Relaxed point defects in YAl3C3 (R3m)

Each is one defect in a periodic cell, named by the atoms that it adds and removes. Nearby atoms may have rearranged, and its site needn't be the most stable one. Unless it was free, the lattice is the bulk crystal's, which may come from another functional.

One Al vacancy (Al62C63Y21), relaxed in r2SCAN:
146
Lattice="-8.5574 -2.9644 0 6.8459 -5.9287 0 1.7115 0.9881 25.9605" pbc="T T T"
Y -3.42 -5.92 0.028
Y 0 -5.925 0.045
Y 3.418 -5.925 0
Y -5.14 -2.969 0.037
Y -1.708 -2.966 0.01
Y 1.715 -2.968 0.04
Y 0 -0.004 -0.001
C -0.001 -7.906 1.51
C -5.131 -4.939 1.522
C -1.713 -4.943 1.515
C 1.713 -4.943 1.515
C 5.133 -4.937 1.465
C -3.428 -1.977 1.471
C 0.003 -1.974 1.477
Al -1.713 -0.985 2.313
Al -1.72 -6.959 2.352
Al 1.751 -6.903 2.354
Al 3.423 -3.986 2.357
Al -6.875 -3.933 2.359
Al -3.393 -3.939 2.359
Al -0.032 -3.926 2.356
C -1.712 -0.987 4.233
C -1.718 -6.937 4.357
C 1.731 -6.913 4.358
C 3.421 -3.971 4.359
C -6.861 -3.941 4.36
C -3.405 -3.944 4.36
C -0.013 -3.938 4.358
Al 0 -5.929 4.516
Al -3.428 -5.939 4.566
Al -5.122 -2.964 4.566
Al 1.706 -2.955 4.564
Al 3.543 -5.995 4.785
Al -1.713 -2.825 4.785
Al -0.119 -0.071 4.785
Al -1.67 -6.889 6.365
Al 1.666 -6.895 6.365
Al -3.414 -4.015 6.368
Al 0.004 -4.003 6.365
Al 3.365 -3.928 6.368
Al 1.762 -0.95 6.368
C -3.454 -5.967 6.987
C 0 -5.929 7.015
C 3.269 -5.843 7.014
C -1.708 -3.139 7.014
C -5.085 -2.972 6.987
C 1.694 -2.918 6.988
C 0.15 0.09 7.014
Y 5.139 -5.005 8.482
Y -3.368 -1.94 8.481
Y -0.059 -1.947 8.483
Y 0.002 -7.901 8.681
Y -5.134 -4.941 8.72
Y -1.709 -4.945 8.682
Y 1.706 -4.942 8.683
C -1.712 -0.988 10.13
C -1.711 -6.93 10.188
C 1.721 -6.91 10.195
C -0.012 -3.948 10.199
C -3.414 -3.955 10.303
C 3.417 -3.959 10.305
C 1.709 -0.979 10.305
Al -3.377 -5.988 10.941
Al 3.449 -5.988 10.935
Al 1.64 -2.971 10.939
Al -5.104 -2.898 10.94
Al -1.676 -2.912 10.934
Al -0.064 0.01 10.936
Al -0.003 -5.933 10.977
Al -3.419 -3.959 12.78
Al 3.415 -3.954 12.773
Al 1.713 -0.981 12.773
C -3.427 -5.934 12.94
C 3.427 -5.928 12.942
C -5.13 -2.964 12.94
C -1.715 -2.96 12.942
C 1.708 -2.959 12.939
C -0.002 -0.004 12.942
C -0.001 -5.928 12.959
Al -1.716 -6.922 13.116
Al 1.717 -6.917 13.09
Al -0.003 -3.947 13.076
Al -1.712 -0.988 13.157
Al -3.475 -5.905 14.941
Al -5.132 -3.015 14.942
Al 1.75 -2.938 14.942
Al 0.058 -0.03 14.95
Al 0.005 -5.922 14.966
Al 3.412 -5.868 14.951
Al -1.757 -3.002 14.951
C -1.716 -6.92 15.569
C 1.716 -6.916 15.586
C 0.001 -3.945 15.594
C -1.711 -0.989 15.557
C -3.435 -3.962 15.702
C 3.416 -3.939 15.707
C 1.724 -0.996 15.707
Y 0.007 -7.906 17.285
Y -1.723 -4.945 17.286
Y 1.714 -4.933 17.301
Y 5.14 -4.939 17.271
Y -3.427 -1.976 17.279
Y 0.001 -1.98 17.286
Y 3.424 -1.975 17.317
C -0.002 -5.931 18.843
C 3.429 -5.933 18.831
C -1.715 -2.964 18.829
C -0.002 0.003 18.827
C -5.133 -2.952 18.851
C 1.707 -2.967 18.94
C 5.144 -2.97 18.851
Al -1.711 -6.923 19.62
Al 1.717 -6.913 19.621
Al -0.039 -3.97 19.614
Al 3.461 -3.979 19.614
Al -3.418 -3.946 19.622
Al -1.709 -0.989 19.618
Al 1.704 -0.945 19.615
Al 1.711 -2.966 21.505
C 1.713 -6.915 21.611
C -3.421 -3.952 21.61
C -0.001 -3.953 21.606
C 3.423 -3.953 21.605
C 6.847 -3.954 21.611
C -1.711 -0.988 21.61
C 1.712 -0.988 21.605
Al 0.001 -5.929 21.762
Al 3.424 -5.929 21.78
Al -5.133 -2.963 21.758
Al -1.71 -2.964 21.787
Al 5.135 -2.964 21.756
Al 0 -0.001 21.793
Al 1.711 -6.917 23.634
Al -3.426 -3.955 23.634
Al 0.042 -3.937 23.624
Al 3.383 -3.927 23.623
Al 6.846 -3.942 23.632
Al -1.718 -0.989 23.635
Al 1.721 -1.037 23.623
C 0.003 -5.924 24.231
C 3.418 -5.923 24.223
C -5.136 -2.97 24.23
C -1.705 -2.966 24.219
C 5.127 -2.964 24.23
C 0.004 -0.004 24.214
C 1.713 -2.966 24.336
